Relaxed surfaces of Y3Ni2 (C2/m)

Miller indices refer to the conventional cell with roughly a = 13.5 Å, b = 3.7 Å, c = 9.6 Å, beta = 105.7°. A slab's termination, or an adsorbate's site, needn't be the most stable one. Unless it was free, the lattice is the bulk crystal's, which may come from another functional.

A (001) slab (8 Ni and 12 Y atoms, net moment 0.8 μB), relaxed in r2SCAN:
20
Lattice="3.6719 0 0 -1.836 6.6397 0 0 0 31.3438" pbc="T T F"
Y 1.836 5.609 7.757
Y 1.836 2.144 7.986
Ni 0.001 3.941 8.99
Ni 0 6.547 9.62
Y 0 1.765 10.99
Y 1.836 4.904 11.061
Ni 1.836 0.119 12.338
Ni 1.836 2.676 13.085
Y 0 4.524 14.059
Y 0 1.015 14.388
Y 1.836 3.115 16.956
Y 0 6.246 17.285
Ni 0 1.453 18.259
Ni 0 4.01 19.006
Y 1.835 5.865 20.282
Y 1.836 2.365 20.354
Ni 0 4.222 21.724
Ni 1.835 0.189 22.354
Y 0 1.986 23.358
Y 1.836 5.16 23.587

A (20-3) slab (16 Ni and 24 Y atoms, net moment 1.6 μB), relaxed in r2SCAN:
40
Lattice="3.6719 0 0 1.836 19.7421 0 0 0 29.6667" pbc="T T F"
Y 3.672 11.895 7.881
Ni 1.836 13.293 9.227
Y 3.672 15.492 9.298
Y 3.672 8.754 9.705
Ni 1.836 10.764 9.742
Y 3.672 19.077 10.432
Ni 1.836 17.225 10.859
Y 1.836 5.749 10.964
Y 3.672 12.41 11.159
Ni 1.836 14.681 11.281
Ni 3.672 7.413 12.213
Y 1.836 2.626 12.536
Y 1.836 9.629 12.645
Y 3.672 16.337 12.686
Ni 3.672 4.769 12.754
Y 1.836 19.404 13.61
Y 1.836 13.441 13.91
Ni 3.672 11.394 14.099
Y 1.836 6.567 14.254
Ni 3.672 8.787 14.616
Ni 1.836 1.422 15.05
Y 3.671 3.642 15.413
Ni 3.672 18.557 15.568
Y 1.836 16.51 15.757
Y 1.836 10.547 16.057
Ni 1.836 5.44 16.912
Y 3.672 0.58 17.022
Y 3.672 13.614 16.98
Y 3.672 7.583 17.131
Ni 1.836 2.796 17.454
Ni 1.836 15.27 18.386
Y 3.672 17.541 18.508
Y 3.672 4.459 18.703
Ni 1.836 12.726 18.808
Y 3.672 10.874 19.235
Ni 1.836 19.187 19.925
Y 1.836 1.455 19.962
Y 3.672 14.459 20.369
Ni 1.836 16.658 20.44
Y 3.672 18.056 21.786

A (10-1) slab (12 Ni and 18 Y atoms, net moment 1.5 μB), relaxed in r2SCAN:
30
Lattice="3.6719 0 0 0 14.2356 0 0 0 27.7409" pbc="T T F"
Y 0 11.695 7.823
Y 0 1.375 8.432
Y 0 5.177 8.782
Ni 1.836 13.416 8.81
Ni 1.836 3.431 9.555
Ni 1.836 11 9.798
Y 0 8.898 10.089
Ni 1.836 1.022 10.501
Y 0 12.997 10.846
Y 0 2.989 11.525
Y 1.836 6.241 11.841
Y 1.836 10.507 12.75
Ni 0 8.273 12.865
Y 1.836 0.378 13.268
Ni 0 12.598 13.826
Ni 0 5.827 13.915
Y 1.836 3.811 14.473
Ni 0 10.152 14.876
Y 1.836 7.918 14.991
Y 1.836 12.184 15.899
Y 0 1.201 16.216
Y 0 5.428 16.895
Ni 1.836 3.167 17.24
Y 0 9.527 17.652
Ni 1.836 7.425 17.943
Ni 1.836 0.758 18.185
Ni 1.836 5.01 18.931
Y 0 13.248 18.958
Y 0 2.815 19.309
Y 0 6.73 19.918
